Relaxed point defects in ThOs4Sb12 (Im-3)

Each is one defect in a periodic cell, named by the atoms that it adds and removes. Nearby atoms may have rearranged, and its site needn't be the most stable one. Unless it was free, the lattice is the bulk crystal's, which may come from another functional.

Os in place of one Th atom (Os17Sb48Th3, charge -3, atomic moments summing to 0.6 μB), relaxed in r2SCAN+rVV10:
68
Lattice="-9.3102 -9.3102 0 -9.3102 0 -9.3102 0 -9.3102 -9.3102" pbc="T T T"
Sb -15.351 -13.959 -17.136
Os -16.198 -16.252 -16.256
Os -11.594 -11.655 -16.341
Sb -10.578 -9.315 -15.784
Sb -7.769 -9.316 -15.526
Sb -13.907 -10.802 -15.424
Th -14.259 -13.931 -13.955
Sb -10.825 -12.508 -13.983
Sb -7.852 -12.483 -13.974
Sb -7.856 -6.127 -13.974
Sb -10.851 -15.446 -13.948
Sb -10.664 -9.317 -12.563
Sb -13.91 -17.139 -12.514
Sb -13.897 -10.8 -12.51
Sb -7.807 -9.323 -12.527
Sb -13.897 -7.82 -12.517
Os -16.196 -11.692 -11.675
Os -6.927 -11.669 -11.679
Os -6.936 -6.976 -11.668
Os -11.606 -16.301 -11.588
Os -11.574 -11.614 -11.632
Os -11.577 -7.022 -11.63
Sb -15.355 -13.987 -10.797
Sb -12.454 -13.929 -10.821
Sb -9.253 -12.502 -10.762
Sb -9.264 -6.114 -10.767
Sb -12.451 -4.707 -10.817
Sb -9.239 -15.517 -10.726
Sb -9.232 -3.104 -10.726
Sb -3.401 -11.019 -9.309
Sb -15.527 -10.764 -9.311
Sb -12.534 -10.784 -9.311
Sb -6.294 -10.768 -9.311
Th -9.699 -9.251 -9.294
Os -1.637 -9.275 -9.309
Sb -15.522 -7.881 -9.31
Sb -6.271 -7.893 -9.311
Sb -12.548 -7.826 -9.311
Sb -3.423 -7.556 -9.311
Sb -9.239 -15.522 -7.894
Sb -9.255 -12.504 -7.86
Sb -9.263 -6.114 -7.853
Sb -9.233 -3.106 -7.897
Sb -12.452 -13.929 -7.8
Sb -12.449 -4.709 -7.799
Sb -6.042 -4.677 -7.824
Os -11.574 -11.614 -6.988
Os -11.574 -7.025 -6.992
Os -6.937 -6.977 -6.953
Os -2.296 -6.989 -7.034
Os -6.928 -11.668 -6.942
Os -6.886 -2.38 -6.947
Sb -13.897 -10.799 -6.109
Sb -7.81 -9.322 -6.092
Sb -13.896 -7.818 -6.108
Sb -4.598 -7.828 -6.111
Sb -10.67 -9.317 -6.048
Sb -1.541 -6.137 -4.674
Th -4.942 -4.624 -4.666
Sb -7.854 -12.483 -4.646
Sb -7.856 -6.127 -4.648
Sb -1.516 -3.199 -4.636
Sb -4.597 -1.493 -3.193
Sb -7.767 -9.317 -3.092
Sb -10.576 -9.316 -2.838
Os -6.888 -6.942 -2.366
Os -2.283 -2.343 -2.277
Sb -6.044 -4.649 -1.487

Os in place of one Sb atom (Os17Sb47Th4, charge +1), loosely relaxed in r2SCAN+rVV10:
68
Lattice="-9.3102 -9.3102 0 -9.3102 0 -9.3102 0 -9.3102 -9.3102" pbc="T T T"
Sb -15.453 -13.972 -17.113
Sb -12.523 -13.985 -17.104
Os -16.566 -16.32 -16.436
Os -11.648 -11.658 -16.307
Sb -14.001 -17.078 -15.474
Sb -10.759 -9.367 -15.383
Sb -7.858 -9.375 -15.386
Sb -17.179 -15.401 -13.971
Sb -10.776 -12.517 -13.993
Th -13.825 -13.825 -13.751
Sb -13.95 -17.086 -12.562
Sb -13.975 -10.743 -12.54
Sb -10.757 -9.291 -12.418
Sb -7.86 -9.302 -12.419
Os -16.259 -11.668 -11.689
Os -11.659 -11.634 -11.688
Os -6.952 -11.642 -11.683
Os -11.673 -6.961 -11.679
Os -6.954 -6.969 -11.675
Os -11.627 -16.276 -11.631
Sb -15.414 -13.969 -10.795
Sb -12.484 -13.956 -10.76
Sb -9.308 -12.441 -10.849
Sb -9.312 -6.161 -10.776
Sb -9.304 -3.166 -10.799
Sb -6.135 -13.959 -10.745
Sb -9.309 -15.366 -10.621
Sb -15.508 -10.804 -9.34
Sb -12.515 -10.757 -9.349
Sb -6.116 -10.771 -9.35
Sb -3.129 -10.782 -9.334
Sb -15.405 -7.903 -9.349
Sb -6.195 -7.859 -9.335
Sb -3.208 -7.876 -9.35
Sb -12.403 -7.846 -9.333
Th -9.323 -18.293 -9.024
Th -9.323 -9.667 -8.899
Os -9.292 -15.423 -7.876
Sb -9.314 -12.703 -7.909
Sb -9.305 -6.161 -7.886
Sb -9.304 -3.163 -7.909
Sb -12.459 -13.96 -7.811
Sb -6.068 -4.675 -7.802
Os -2.01 -6.996 -7.139
Os -11.59 -11.604 -7.035
Os -7.03 -11.617 -7.043
Os -11.642 -6.984 -6.99
Os -6.971 -6.991 -6.996
Os -6.952 -2.351 -6.989
Sb -13.941 -10.776 -6.169
Sb -4.674 -10.791 -6.163
Sb -4.601 -7.768 -6.175
Sb -10.783 -9.288 -6.055
Sb -7.827 -9.296 -6.06
Sb -10.794 -12.493 -4.693
Sb -7.818 -12.486 -4.699
Sb -10.796 -6.14 -4.66
Sb -7.824 -6.126 -4.661
Sb -1.476 -6.093 -4.659
Sb -7.82 -3.19 -4.682
Th -4.78 -4.489 -4.397
Sb -4.669 -7.774 -3.253
Sb -4.641 -1.428 -3.222
Sb -10.746 -9.312 -3.09
Sb -7.865 -9.316 -3.091
Os -2.351 -2.352 -2.366
Os -6.993 -6.965 -2.324
Sb -3.202 -4.658 -1.468

Os in place of one Sb atom (Os17Sb47Th4, charge +3), loosely relaxed in r2SCAN+rVV10:
68
Lattice="-9.3102 -9.3102 0 -9.3102 0 -9.3102 0 -9.3102 -9.3102" pbc="T T T"
Th -9.307 -9.411 -18.464
Sb -12.526 -13.977 -17.119
Os -16.63 -16.264 -16.461
Os -11.638 -11.652 -16.299
Sb -14.024 -17.07 -15.478
Sb -10.768 -9.339 -15.421
Sb -7.869 -9.339 -15.419
Sb -17.146 -15.402 -13.971
Sb -17.119 -12.484 -13.976
Sb -10.768 -12.504 -13.971
Th -13.783 -13.822 -13.801
Sb -13.959 -17.096 -12.564
Sb -4.65 -10.752 -12.503
Sb -13.97 -10.749 -12.505
Sb -10.763 -9.302 -12.434
Sb -7.86 -9.309 -12.436
Os -11.662 -6.971 -11.675
Os -6.966 -6.978 -11.666
Os -11.626 -16.275 -11.649
Os -11.648 -11.655 -11.649
Os -6.971 -11.657 -11.643
Os -16.274 -11.648 -11.648
Sb -15.417 -13.967 -10.8
Sb -12.502 -13.973 -10.757
Sb -9.307 -12.391 -10.754
Sb -9.311 -6.18 -10.775
Sb -9.305 -3.184 -10.793
Sb -9.305 -15.537 -10.668
Sb -6.12 -13.974 -10.748
Sb -15.46 -10.807 -9.316
Sb -12.48 -10.756 -9.318
Sb -6.142 -10.768 -9.318
Sb -3.172 -10.786 -9.313
Sb -15.441 -7.896 -9.344
Sb -3.165 -7.876 -9.349
Sb -12.444 -7.835 -9.331
Sb -6.149 -7.847 -9.329
Th -9.295 -9.433 -9.005
Os -9.295 -15.332 -7.996
Sb -9.305 -6.172 -7.864
Sb -9.306 -3.206 -7.864
Sb -6.155 -13.952 -7.815
Sb -12.459 -13.947 -7.809
Sb -9.313 -12.597 -7.813
Sb -6.071 -4.668 -7.802
Os -1.958 -6.947 -7.166
Os -11.625 -11.605 -6.989
Os -6.999 -11.613 -6.997
Os -11.653 -6.98 -6.995
Os -6.964 -6.988 -6.996
Os -6.971 -2.336 -6.981
Sb -4.584 -7.768 -6.178
Sb -13.962 -10.769 -6.142
Sb -4.656 -10.781 -6.136
Sb -10.784 -9.288 -6.088
Sb -7.825 -9.294 -6.078
Sb -10.8 -6.141 -4.673
Sb -7.824 -6.126 -4.671
Sb -1.498 -6.095 -4.669
Sb -7.83 -3.177 -4.661
Sb -1.49 -3.185 -4.662
Th -4.815 -4.51 -4.441
Sb -4.657 -7.786 -3.255
Sb -10.749 -9.308 -3.125
Sb -7.86 -9.316 -3.121
Os -6.988 -6.967 -2.338
Os -2.337 -2.332 -2.33
Sb -3.197 -4.656 -1.478

Os in place of one Sb atom (Os17Sb47Th4, charge -1, atomic moments summing to 1.7 μB), loosely relaxed in r2SCAN+rVV10:
68
Lattice="-9.3102 -9.3102 0 -9.3102 0 -9.3102 0 -9.3102 -9.3102" pbc="T T T"
Sb -15.47 -13.982 -17.108
Sb -12.539 -13.987 -17.106
Os -16.494 -16.341 -16.397
Os -11.653 -11.665 -16.309
Sb -13.994 -17.089 -15.483
Sb -10.768 -9.37 -15.381
Sb -7.861 -9.378 -15.38
Sb -17.168 -15.406 -14.001
Sb -10.784 -12.522 -13.992
Th -13.878 -13.869 -13.762
Sb -13.956 -17.103 -12.569
Sb -13.97 -10.762 -12.546
Sb -10.757 -9.292 -12.415
Sb -7.869 -9.299 -12.414
Os -11.642 -16.278 -11.66
Os -16.259 -11.667 -11.692
Os -11.657 -11.638 -11.683
Os -6.961 -11.64 -11.675
Os -11.672 -6.954 -11.692
Os -6.953 -6.963 -11.688
Sb -15.414 -13.968 -10.797
Sb -12.492 -13.964 -10.773
Sb -6.131 -13.965 -10.769
Sb -9.311 -12.457 -10.835
Sb -9.311 -6.154 -10.794
Sb -9.306 -3.163 -10.799
Sb -9.312 -15.375 -10.666
Sb -15.414 -7.892 -9.356
Sb -3.187 -7.873 -9.359
Sb -15.511 -10.794 -9.34
Sb -12.514 -10.753 -9.347
Sb -6.098 -10.78 -9.349
Sb -3.113 -10.778 -9.34
Sb -12.407 -7.851 -9.346
Sb -6.187 -7.866 -9.349
Th -9.311 -18.193 -8.956
Th -9.273 -9.709 -8.904
Os -9.295 -15.492 -7.975
Sb -9.32 -12.721 -7.884
Sb -9.307 -6.158 -7.907
Sb -9.308 -3.16 -7.914
Sb -6.066 -4.675 -7.802
Sb -3.141 -4.663 -7.8
Os -2.108 -7.021 -7.095
Os -11.605 -11.603 -7.031
Os -7.023 -11.613 -7.043
Os -11.638 -6.984 -7.003
Os -6.978 -6.995 -7.01
Os -6.961 -2.354 -6.993
Sb -13.949 -10.797 -6.161
Sb -4.673 -10.796 -6.161
Sb -4.616 -7.778 -6.182
Sb -10.784 -9.292 -6.072
Sb -7.831 -9.299 -6.062
Sb -10.791 -12.502 -4.697
Sb -7.803 -12.495 -4.701
Sb -10.796 -6.134 -4.674
Sb -7.819 -6.12 -4.677
Sb -1.478 -6.098 -4.693
Sb -7.81 -3.201 -4.679
Th -4.694 -4.527 -4.436
Sb -4.666 -7.785 -3.262
Sb -4.651 -1.449 -3.227
Sb -10.749 -9.315 -3.102
Sb -7.87 -9.32 -3.093
Os -2.355 -2.355 -2.377
Os -6.985 -6.972 -2.348
Sb -3.206 -4.659 -1.472

Os in place of one Sb atom (Os17Sb47Th4, charge -3), loosely relaxed in r2SCAN+rVV10:
68
Lattice="-9.3102 -9.3102 0 -9.3102 0 -9.3102 0 -9.3102 -9.3102" pbc="T T T"
Sb -15.474 -13.973 -17.11
Sb -12.542 -13.979 -17.109
Os -16.391 -16.321 -16.349
Os -11.654 -11.659 -16.298
Sb -13.976 -17.106 -15.477
Sb -10.779 -9.352 -15.375
Sb -7.847 -9.358 -15.38
Sb -17.146 -15.394 -14.017
Sb -10.809 -15.429 -13.988
Sb -10.799 -12.517 -13.979
Th -13.986 -13.95 -13.825
Sb -13.958 -17.127 -12.559
Sb -13.955 -10.792 -12.544
Sb -10.747 -9.281 -12.413
Sb -7.864 -9.289 -12.415
Os -11.651 -16.275 -11.671
Os -16.253 -11.657 -11.683
Os -11.638 -11.623 -11.661
Os -6.97 -11.628 -11.659
Os -11.662 -6.944 -11.691
Os -6.947 -6.95 -11.688
Sb -15.405 -13.96 -10.798
Sb -12.497 -13.955 -10.799
Sb -9.306 -12.477 -10.793
Sb -9.305 -6.136 -10.799
Sb -9.302 -3.139 -10.784
Sb -9.303 -15.4 -10.721
Sb -15.514 -10.778 -9.329
Sb -6.1 -10.769 -9.339
Sb -3.114 -10.765 -9.33
Sb -12.519 -10.746 -9.337
Sb -15.411 -7.867 -9.348
Sb -6.186 -7.858 -9.346
Sb -12.41 -7.846 -9.348
Sb -3.194 -7.845 -9.346
Th -9.331 -18.153 -8.892
Th -9.297 -9.721 -8.929
Os -9.293 -15.697 -8.109
Sb -9.313 -12.733 -7.86
Sb -9.304 -6.149 -7.915
Sb -9.308 -3.147 -7.906
Sb -12.433 -13.967 -7.806
Sb -6.057 -4.663 -7.801
Os -11.605 -11.592 -7.026
Os -7.012 -11.605 -7.035
Os -11.631 -6.98 -7.002
Os -6.978 -6.981 -7.004
Os -2.221 -7.002 -7.036
Os -6.959 -2.35 -6.98
Sb -4.631 -7.796 -6.172
Sb -4.672 -10.802 -6.148
Sb -10.778 -9.287 -6.074
Sb -7.835 -9.294 -6.073
Sb -4.633 -1.506 -6.14
Sb -10.804 -12.498 -4.69
Sb -7.806 -12.484 -4.695
Sb -7.826 -6.108 -4.68
Sb -1.49 -6.083 -4.708
Sb -7.812 -3.192 -4.666
Th -4.683 -4.625 -4.533
Sb -4.652 -7.805 -3.249
Sb -4.655 -1.484 -3.224
Sb -10.74 -9.308 -3.098
Sb -7.864 -9.312 -3.096
Os -6.962 -6.966 -2.368
Os -2.349 -2.341 -2.369
Sb -6.114 -4.646 -1.485
Sb -3.208 -4.649 -1.487

Os in place of one Sb atom (Os17Sb47Th4, charge +2, atomic moments summing to 0.8 μB), loosely relaxed in r2SCAN+rVV10:
68
Lattice="-9.3102 -9.3102 0 -9.3102 0 -9.3102 0 -9.3102 -9.3102" pbc="T T T"
Th -9.308 -9.218 -18.364
Sb -15.457 -13.959 -17.114
Sb -12.526 -13.974 -17.108
Os -16.601 -16.295 -16.447
Os -11.643 -11.647 -16.307
Sb -14.01 -17.078 -15.482
Sb -10.767 -9.351 -15.389
Sb -7.865 -9.354 -15.388
Sb -17.155 -15.395 -13.972
Sb -10.775 -12.505 -13.986
Th -13.804 -13.85 -13.745
Sb -13.957 -17.095 -12.567
Sb -13.971 -10.748 -12.529
Sb -10.76 -9.29 -12.416
Sb -7.862 -9.301 -12.414
Os -16.264 -11.651 -11.671
Os -11.652 -11.639 -11.669
Os -6.963 -11.646 -11.663
Os -11.672 -6.954 -11.688
Os -6.958 -6.964 -11.677
Os -11.632 -16.267 -11.648
Sb -15.418 -13.961 -10.795
Sb -12.491 -13.958 -10.752
Sb -9.308 -12.456 -10.825
Sb -9.313 -6.164 -10.778
Sb -9.304 -3.167 -10.797
Sb -9.309 -15.448 -10.655
Sb -6.131 -13.961 -10.738
Sb -3.189 -7.87 -9.355
Sb -15.485 -10.798 -9.33
Sb -6.12 -10.764 -9.339
Sb -3.147 -10.779 -9.326
Sb -12.498 -10.749 -9.337
Sb -15.417 -7.89 -9.349
Sb -12.414 -7.835 -9.336
Sb -6.177 -7.847 -9.335
Th -9.295 -9.654 -8.922
Os -9.297 -15.397 -7.937
Sb -9.314 -12.688 -7.861
Sb -9.305 -6.174 -7.887
Sb -9.306 -3.183 -7.893
Sb -12.463 -13.952 -7.805
Sb -6.073 -4.663 -7.8
Os -1.988 -6.978 -7.152
Os -11.597 -11.6 -7.02
Os -7.027 -11.607 -7.031
Os -11.648 -6.975 -6.995
Os -6.966 -6.981 -6.998
Os -6.964 -2.334 -6.99
Sb -13.948 -10.776 -6.159
Sb -4.67 -10.791 -6.151
Sb -4.594 -7.769 -6.181
Sb -10.785 -9.281 -6.071
Sb -7.823 -9.286 -6.064
Sb -10.798 -12.488 -4.68
Sb -7.812 -12.477 -4.685
Sb -10.797 -6.134 -4.671
Sb -7.825 -6.12 -4.67
Sb -1.49 -6.089 -4.67
Sb -7.824 -3.178 -4.675
Th -4.8 -4.528 -4.394
Sb -4.664 -7.785 -3.258
Sb -4.646 -1.438 -3.215
Sb -10.748 -9.302 -3.106
Sb -7.864 -9.309 -3.102
Os -6.987 -6.959 -2.335
Os -2.345 -2.336 -2.35
Sb -3.199 -4.65 -1.469

Os in place of one Sb atom (Os17Sb47Th4, charge -2, atomic moments summing to 0.9 μB), loosely relaxed in r2SCAN+rVV10:
68
Lattice="-9.3102 -9.3102 0 -9.3102 0 -9.3102 0 -9.3102 -9.3102" pbc="T T T"
Sb -15.479 -13.975 -17.104
Sb -12.55 -13.984 -17.102
Os -16.445 -16.322 -16.368
Os -11.656 -11.666 -16.304
Sb -14 -17.093 -15.491
Sb -10.77 -9.366 -15.382
Sb -7.848 -9.36 -15.383
Sb -17.144 -15.396 -14.01
Sb -10.788 -12.521 -13.988
Th -13.91 -13.906 -13.765
Sb -13.965 -17.117 -12.572
Sb -13.965 -10.775 -12.546
Sb -10.756 -9.288 -12.42
Sb -7.87 -9.293 -12.414
Os -11.657 -16.274 -11.674
Os -16.254 -11.659 -11.686
Os -11.65 -11.635 -11.675
Os -6.964 -11.633 -11.674
Os -6.953 -6.956 -11.687
Os -11.674 -6.948 -11.694
Sb -15.418 -13.964 -10.792
Sb -12.499 -13.962 -10.783
Sb -6.133 -13.96 -10.775
Sb -9.306 -12.465 -10.828
Sb -9.312 -6.142 -10.799
Sb -9.304 -3.15 -10.792
Sb -9.328 -15.378 -10.697
Sb -6.084 -10.778 -9.35
Sb -3.188 -7.872 -9.36
Sb -15.505 -10.783 -9.334
Sb -3.103 -10.771 -9.337
Sb -12.506 -10.75 -9.342
Sb -15.403 -7.867 -9.346
Sb -12.4 -7.851 -9.348
Sb -6.185 -7.865 -9.349
Th -9.232 -18.131 -8.926
Th -9.249 -9.749 -8.898
Os -9.389 -15.563 -8.046
Sb -9.297 -12.756 -7.878
Sb -9.31 -6.154 -7.915
Sb -9.309 -3.154 -7.911
Sb -12.453 -13.974 -7.81
Sb -6.071 -4.67 -7.8
Os -2.176 -7.016 -7.063
Os -11.588 -11.615 -7.034
Os -7.025 -11.599 -7.046
Os -11.64 -6.983 -7.004
Os -6.984 -6.993 -7.008
Os -6.96 -2.349 -6.989
Sb -13.938 -10.813 -6.154
Sb -4.674 -10.806 -6.156
Sb -4.634 -7.788 -6.168
Sb -10.785 -9.293 -6.076
Sb -7.837 -9.294 -6.054
Sb -10.793 -12.507 -4.694
Sb -7.794 -12.491 -4.698
Sb -10.803 -6.129 -4.681
Sb -7.823 -6.114 -4.678
Sb -1.477 -6.096 -4.701
Sb -7.808 -3.197 -4.678
Th -4.667 -4.563 -4.454
Sb -4.669 -7.793 -3.251
Sb -4.651 -1.466 -3.234
Sb -10.751 -9.312 -3.101
Sb -7.873 -9.317 -3.089
Os -2.353 -2.353 -2.375
Os -6.987 -6.97 -2.349
Sb -3.208 -4.655 -1.471

Sb in place of one Th atom (Os16Sb49Th3, charge -1), loosely relaxed in r2SCAN+rVV10:
68
Lattice="-9.3102 -9.3102 0 -9.3102 0 -9.3102 0 -9.3102 -9.3102" pbc="T T T"
Sb -9.335 -8.483 -17.696
Sb -15.423 -14.005 -17.125
Os -16.403 -16.368 -16.392
Os -11.69 -11.726 -16.273
Sb -7.804 -9.432 -15.369
Sb -10.845 -9.425 -15.348
Sb -17.138 -15.469 -14.01
Sb -17.098 -12.556 -14.016
Sb -10.758 -12.586 -13.997
Th -13.797 -13.788 -13.784
Sb -13.998 -17.108 -12.598
Sb -13.979 -10.772 -12.532
Sb -10.759 -9.361 -12.375
Sb -7.881 -9.368 -12.392
Os -11.695 -16.285 -11.725
Os -16.261 -11.709 -11.713
Os -11.675 -11.713 -11.706
Os -6.957 -11.7 -11.7
Os -11.634 -7.019 -11.668
Os -7.009 -7.032 -11.668
Sb -9.316 -15.545 -10.816
Sb -12.52 -14.009 -10.773
Sb -9.315 -12.488 -10.829
Sb -9.321 -6.079 -10.816
Sb -12.512 -4.7 -10.798
Sb -6.127 -4.699 -10.82
Sb -9.312 -3.094 -10.793
Sb -12.524 -10.808 -9.357
Sb -6.1 -10.829 -9.358
Sb -15.46 -7.939 -9.397
Sb -12.499 -7.912 -9.359
Sb -6.073 -7.909 -9.369
Sb -3.13 -7.923 -9.405
Sb -15.517 -10.817 -9.344
Sb -3.109 -10.805 -9.34
Th -9.182 -8.913 -9.045
Sb -9.324 -12.221 -7.962
Sb -9.314 -15.089 -7.854
Sb -9.326 -6.002 -7.862
Sb -9.314 -3.045 -7.91
Sb -12.535 -4.715 -7.82
Sb -6.108 -4.715 -7.83
Sb -3.211 -4.704 -7.801
Os -7.022 -7.055 -7.073
Os -2.231 -7.062 -7.079
Os -11.623 -7.032 -7.053
Os -11.651 -11.665 -7.009
Os -6.995 -11.654 -7.022
Os -6.942 -2.412 -6.967
Sb -13.96 -10.796 -6.16
Sb -4.68 -10.821 -6.156
Sb -13.998 -7.802 -6.201
Sb -4.637 -7.812 -6.192
Sb -10.79 -9.337 -6.092
Sb -7.847 -9.348 -6.06
Sb -10.794 -6.192 -4.717
Sb -7.802 -6.175 -4.718
Sb -1.494 -6.179 -4.698
Sb -7.8 -3.275 -4.684
Sb -1.466 -3.246 -4.701
Th -4.62 -4.431 -4.496
Sb -4.639 -7.8 -3.278
Sb -4.656 -1.449 -3.215
Sb -7.879 -9.351 -3.086
Sb -10.758 -9.341 -3.11
Os -6.949 -6.99 -2.407
Os -2.368 -2.398 -2.4
Sb -6.111 -4.698 -1.492

Sb in place of one Th atom (Os16Sb49Th3, charge -3), loosely relaxed in r2SCAN+rVV10:
68
Lattice="-9.3102 -9.3102 0 -9.3102 0 -9.3102 0 -9.3102 -9.3102" pbc="T T T"
Sb -15.347 -13.927 -17.124
Sb -12.444 -13.925 -17.131
Os -11.539 -11.528 -16.407
Os -16.239 -16.232 -16.256
Sb -7.819 -9.3 -15.51
Sb -10.689 -9.212 -15.484
Sb -13.912 -10.844 -15.438
Sb -10.874 -15.346 -14.003
Sb -7.821 -12.463 -13.96
Sb -10.799 -12.432 -14.01
Sb -7.913 -6.102 -13.976
Th -14.268 -14.221 -13.85
Sb -13.926 -17.187 -12.497
Sb -13.907 -10.817 -12.527
Sb -10.708 -9.269 -12.533
Sb -7.808 -9.28 -12.528
Sb -13.933 -7.833 -12.493
Os -11.655 -16.21 -11.697
Os -16.202 -11.673 -11.679
Os -6.959 -11.627 -11.651
Os -6.9 -6.927 -11.713
Os -11.577 -11.578 -11.625
Os -11.62 -6.979 -11.622
Sb -15.359 -13.951 -10.781
Sb -12.465 -13.917 -10.815
Sb -9.277 -12.547 -10.784
Sb -9.293 -15.535 -10.748
Sb -9.257 -6.266 -10.728
Sb -9.189 -3.249 -10.75
Sb -12.623 -10.78 -9.311
Sb -15.603 -10.72 -9.309
Sb -6.428 -10.663 -9.306
Sb -3.479 -10.671 -9.311
Th -9.748 -9.558 -9.323
Sb -15.54 -7.841 -9.31
Sb -12.563 -7.806 -9.308
Sb -6.177 -7.822 -9.309
Sb -3.116 -7.802 -9.308
Sb -10.053 -0.787 -9.316
Sb -9.297 -15.536 -7.869
Sb -9.257 -6.267 -7.888
Sb -9.189 -3.246 -7.874
Sb -12.463 -13.914 -7.805
Sb -9.275 -12.545 -7.838
Sb -6.047 -4.64 -7.843
Os -11.576 -11.575 -6.996
Os -6.955 -11.632 -6.962
Os -11.62 -6.977 -6.995
Os -6.899 -6.924 -6.904
Os -2.349 -6.898 -6.918
Os -6.891 -2.362 -6.938
Sb -10.705 -9.268 -6.096
Sb -7.807 -9.282 -6.09
Sb -4.616 -7.88 -6.126
Sb -13.933 -7.831 -6.128
Sb -4.595 -1.503 -6.089
Th -4.953 -4.924 -4.783
Sb -7.824 -12.464 -4.655
Sb -7.915 -6.099 -4.643
Sb -1.563 -6.034 -4.614
Sb -1.489 -3.12 -4.611
Sb -4.604 -1.535 -3.178
Sb -7.815 -9.298 -3.107
Sb -10.686 -9.214 -3.142
Os -6.925 -6.918 -2.365
Os -2.229 -2.22 -2.213
Sb -6.039 -4.613 -1.499
Sb -3.136 -4.617 -1.484

Sb in place of one Os atom (Os15Sb49Th4, charge +1), relaxed in r2SCAN+rVV10:
68
Lattice="-9.3102 -9.3102 0 -9.3102 0 -9.3102 0 -9.3102 -9.3102" pbc="T T T"
Sb -16.285 -16.299 -16.298
Os -11.636 -11.64 -16.295
Sb -10.792 -9.304 -15.458
Sb -13.967 -10.796 -15.426
Sb -7.969 -9.494 -15.355
Sb -10.734 -12.484 -13.979
Th -13.71 -13.815 -13.822
Sb -7.975 -6.017 -13.798
Sb -13.974 -10.766 -12.487
Sb -10.769 -9.311 -12.462
Sb -4.655 -7.844 -12.473
Sb -7.887 -9.325 -12.415
Os -11.656 -11.66 -11.668
Os -11.637 -16.294 -11.641
Os -16.288 -11.64 -11.642
Os -6.979 -11.639 -11.642
Os -11.638 -6.984 -11.642
Os -6.996 -6.995 -11.615
Sb -9.309 -15.429 -10.81
Sb -15.405 -13.97 -10.836
Sb -12.496 -13.975 -10.761
Sb -9.312 -12.465 -10.785
Sb -9.325 -6.152 -10.76
Sb -9.295 -3.195 -10.794
Sb -15.296 -7.956 -9.489
Sb -15.462 -10.812 -9.301
Sb -12.458 -10.768 -9.321
Sb -6.173 -10.753 -9.333
Sb -3.222 -10.796 -9.304
Th -9.196 -9.263 -9.269
Sb -12.372 -7.866 -9.311
Sb -6.129 -7.832 -9.305
Sb -3.181 -7.839 -9.319
Sb -9.49 -15.333 -7.968
Sb -5.994 -13.785 -7.926
Sb -9.312 -12.398 -7.876
Sb -6.105 -4.676 -7.854
Sb -9.306 -3.171 -7.858
Sb -9.291 -6.135 -7.841
Sb -12.483 -4.666 -7.818
Sb -3.236 -4.642 -7.797
Os -11.636 -11.639 -6.984
Os -6.991 -11.581 -7.009
Os -11.589 -6.993 -6.976
Os -6.981 -6.985 -6.987
Os -2.368 -6.979 -6.999
Os -6.972 -2.387 -6.964
Sb -10.723 -9.327 -6.167
Sb -7.854 -9.293 -6.112
Sb -4.669 -7.83 -6.131
Sb -4.651 -1.567 -6.096
Sb -13.774 -7.947 -6.001
Sb -7.805 -12.471 -4.671
Sb -10.782 -6.131 -4.653
Sb -7.831 -6.136 -4.668
Sb -1.588 -6.104 -4.662
Th -4.756 -4.69 -4.681
Sb -7.787 -3.215 -4.638
Sb -1.499 -3.201 -4.65
Sb -10.774 -9.305 -3.201
Sb -4.64 -7.812 -3.215
Sb -4.647 -1.498 -3.185
Sb -7.868 -9.311 -3.131
Os -6.969 -6.973 -2.357
Os -2.307 -2.312 -2.306
Sb -6.077 -4.643 -1.551
Sb -3.194 -4.659 -1.504
Th -0.246 -0.13 -0.123

Sb in place of one Os atom (Os15Sb49Th4, charge +3), relaxed in r2SCAN+rVV10:
68
Lattice="-9.3102 -9.3102 0 -9.3102 0 -9.3102 0 -9.3102 -9.3102" pbc="T T T"
Sb -16.285 -16.296 -16.297
Os -11.636 -11.64 -16.294
Sb -13.972 -10.805 -15.422
Sb -8.009 -9.503 -15.408
Sb -10.827 -9.304 -15.448
Sb -10.717 -12.484 -13.98
Sb -7.944 -5.985 -13.788
Th -13.699 -13.767 -13.745
Sb -13.977 -10.747 -12.482
Sb -10.764 -9.317 -12.462
Sb -7.865 -9.32 -12.456
Sb -4.65 -7.845 -12.458
Os -11.661 -11.666 -11.669
Os -11.635 -16.295 -11.639
Os -16.29 -11.641 -11.642
Os -6.981 -11.64 -11.641
Os -11.635 -6.984 -11.64
Os -6.99 -7.001 -11.62
Sb -9.31 -15.431 -10.823
Sb -15.411 -13.973 -10.82
Sb -9.315 -12.462 -10.788
Sb -9.321 -6.169 -10.754
Sb -9.295 -3.216 -10.797
Sb -12.486 -13.979 -10.742
Sb -15.325 -7.988 -9.495
Sb -15.454 -10.828 -9.311
Sb -12.463 -10.781 -9.323
Sb -3.243 -10.796 -9.299
Sb -6.194 -10.75 -9.331
Sb -12.41 -7.85 -9.313
Sb -6.135 -7.838 -9.304
Sb -3.182 -7.84 -9.311
Th -9.252 -9.246 -9.219
Sb -9.506 -15.396 -7.992
Sb -5.953 -13.774 -7.873
Sb -9.31 -12.464 -7.858
Sb -6.124 -4.676 -7.855
Sb -9.299 -3.158 -7.859
Sb -9.283 -6.122 -7.84
Sb -12.446 -4.665 -7.828
Sb -3.245 -4.641 -7.796
Os -11.635 -11.64 -6.984
Os -7.004 -11.589 -7.002
Os -11.574 -7.002 -6.996
Os -6.982 -6.985 -6.987
Os -2.385 -6.968 -6.976
Os -6.957 -2.377 -6.969
Sb -10.715 -9.329 -6.171
Sb -7.836 -9.292 -6.113
Sb -4.678 -7.84 -6.13
Sb -4.65 -1.503 -6.114
Sb -13.761 -7.884 -5.977
Sb -7.816 -12.455 -4.662
Sb -10.779 -6.129 -4.658
Sb -7.822 -6.131 -4.668
Sb -1.55 -6.12 -4.658
Th -4.7 -4.703 -4.739
Sb -7.767 -3.22 -4.642
Sb -1.496 -3.189 -4.646
Sb -10.786 -9.301 -3.225
Sb -4.64 -7.795 -3.218
Sb -4.647 -1.503 -3.181
Sb -7.861 -9.308 -3.149
Os -6.971 -6.97 -2.35
Os -2.303 -2.304 -2.302
Sb -6.098 -4.65 -1.513
Sb -3.197 -4.652 -1.504
Th -0.262 -0.184 -0.22
